Relaxed surfaces of Hf4WN4 (I4/m)

Miller indices refer to the conventional cell with roughly a = 7.0 Å, c = 4.5 Å. A slab's termination, or an adsorbate's site, needn't be the most stable one. Unless it was free, the lattice is the bulk crystal's, which may come from another functional.

A (001) slab (20 Hf, 20 N and 5 W atoms), relaxed in r2SCAN:
45
Lattice="6.9851 0 0 0 6.9851 0 0 0 24.0462" pbc="T T F"
N 4.865 0.698 7.458
N 0.698 2.12 7.458
N 6.287 4.865 7.458
N 2.12 6.287 7.458
Hf 2.745 1.363 7.575
Hf 5.622 2.745 7.575
Hf 1.363 4.24 7.575
Hf 4.24 5.622 7.575
W 0 0 7.71
N 2.819 1.389 9.739
N 5.596 2.819 9.739
N 1.389 4.166 9.739
N 4.166 5.596 9.739
Hf 4.941 0.673 9.788
Hf 0.673 2.044 9.788
W 3.493 3.493 9.795
Hf 6.312 4.941 9.788
Hf 2.044 6.312 9.788
W 0 0 12.023
N 4.861 0.689 12.023
Hf 2.798 1.432 12.023
N 0.689 2.124 12.023
Hf 5.553 2.798 12.023
Hf 1.432 4.187 12.023
N 6.296 4.861 12.023
Hf 4.187 5.553 12.023
N 2.124 6.296 12.023
Hf 4.941 0.673 14.258
N 2.819 1.389 14.307
Hf 0.673 2.044 14.258
N 5.596 2.819 14.307
W 3.493 3.493 14.251
N 1.389 4.166 14.307
Hf 6.312 4.941 14.258
N 4.166 5.596 14.307
Hf 2.044 6.312 14.258
W 0 0 16.336
Hf 2.745 1.363 16.471
Hf 5.622 2.745 16.471
Hf 1.363 4.24 16.471
Hf 4.24 5.622 16.471
N 4.865 0.698 16.588
N 0.698 2.12 16.588
N 6.287 4.865 16.588
N 2.12 6.287 16.588

A (310) slab (20 Hf, 20 N and 5 W atoms), relaxed in r2SCAN:
45
Lattice="4.5231 0 0 2.2616 11.0443 0 0 0 23.891" pbc="T T F"
N 4.523 0.023 7.329
N 2.262 2.269 7.426
N 2.262 6.589 7.446
N 4.523 8.808 7.413
Hf 2.262 0.054 7.584
Hf 4.523 2.207 7.611
Hf 4.523 6.532 7.579
Hf 2.262 8.858 7.564
W 2.262 4.403 7.788
Hf 2.262 2.17 9.735
Hf 4.523 4.429 9.737
Hf 2.262 6.612 9.731
N 4.523 6.677 9.694
N 2.262 8.811 9.678
Hf 4.523 8.898 9.723
W 2.262 11.043 9.686
N 4.523 2.226 9.765
N 2.262 4.387 9.843
Hf 2.262 0.001 11.911
W 4.523 6.627 11.945
Hf 2.262 8.8 11.908
N 4.523 8.852 11.934
N 2.262 11.04 11.921
N 2.262 2.213 11.97
Hf 4.523 2.208 11.98
N 4.523 4.401 11.957
Hf 2.262 4.453 11.983
N 2.262 8.866 14.048
N 4.523 11.027 14.126
Hf 4.523 0.039 14.156
W 2.262 2.211 14.205
N 2.262 4.442 14.213
Hf 4.523 4.355 14.168
Hf 2.262 6.642 14.16
N 4.523 6.576 14.197
Hf 4.523 8.824 14.154
W 2.262 8.85 16.103
Hf 2.262 0.002 16.28
Hf 4.523 2.155 16.307
Hf 2.262 4.395 16.327
Hf 4.523 6.721 16.312
N 2.262 6.665 16.445
N 4.523 4.446 16.478
N 2.262 10.985 16.465
N 2.262 2.186 16.562

A (100) slab (12 Hf, 12 N and 3 W atoms), relaxed in r2SCAN:
27
Lattice="4.5231 0 0 0 6.9851 0 0 0 24.8317" pbc="T T F"
N 2.262 3.957 7.519
Hf 0 4.032 7.6
N 0 2.034 8.216
Hf 2.262 1.977 8.36
W 0 0.118 9.113
Hf 2.262 5.157 9.344
N 0 4.877 9.507
N 2.262 2.844 10.313
Hf 0 2.814 10.386
Hf 2.262 0.677 11.038
N 0 0.718 11.122
Hf 0 5.553 11.641
N 2.262 5.557 11.671
W 2.262 3.493 12.416
Hf 0 1.432 13.191
N 2.262 1.428 13.161
N 0 6.267 13.71
Hf 2.262 6.308 13.793
Hf 0 4.171 14.446
N 2.262 4.141 14.519
N 0 2.108 15.325
Hf 2.262 1.829 15.488
W 0 6.867 15.719
Hf 2.262 5.008 16.471
N 0 4.951 16.615
Hf 0 2.953 17.232
N 2.262 3.028 17.312
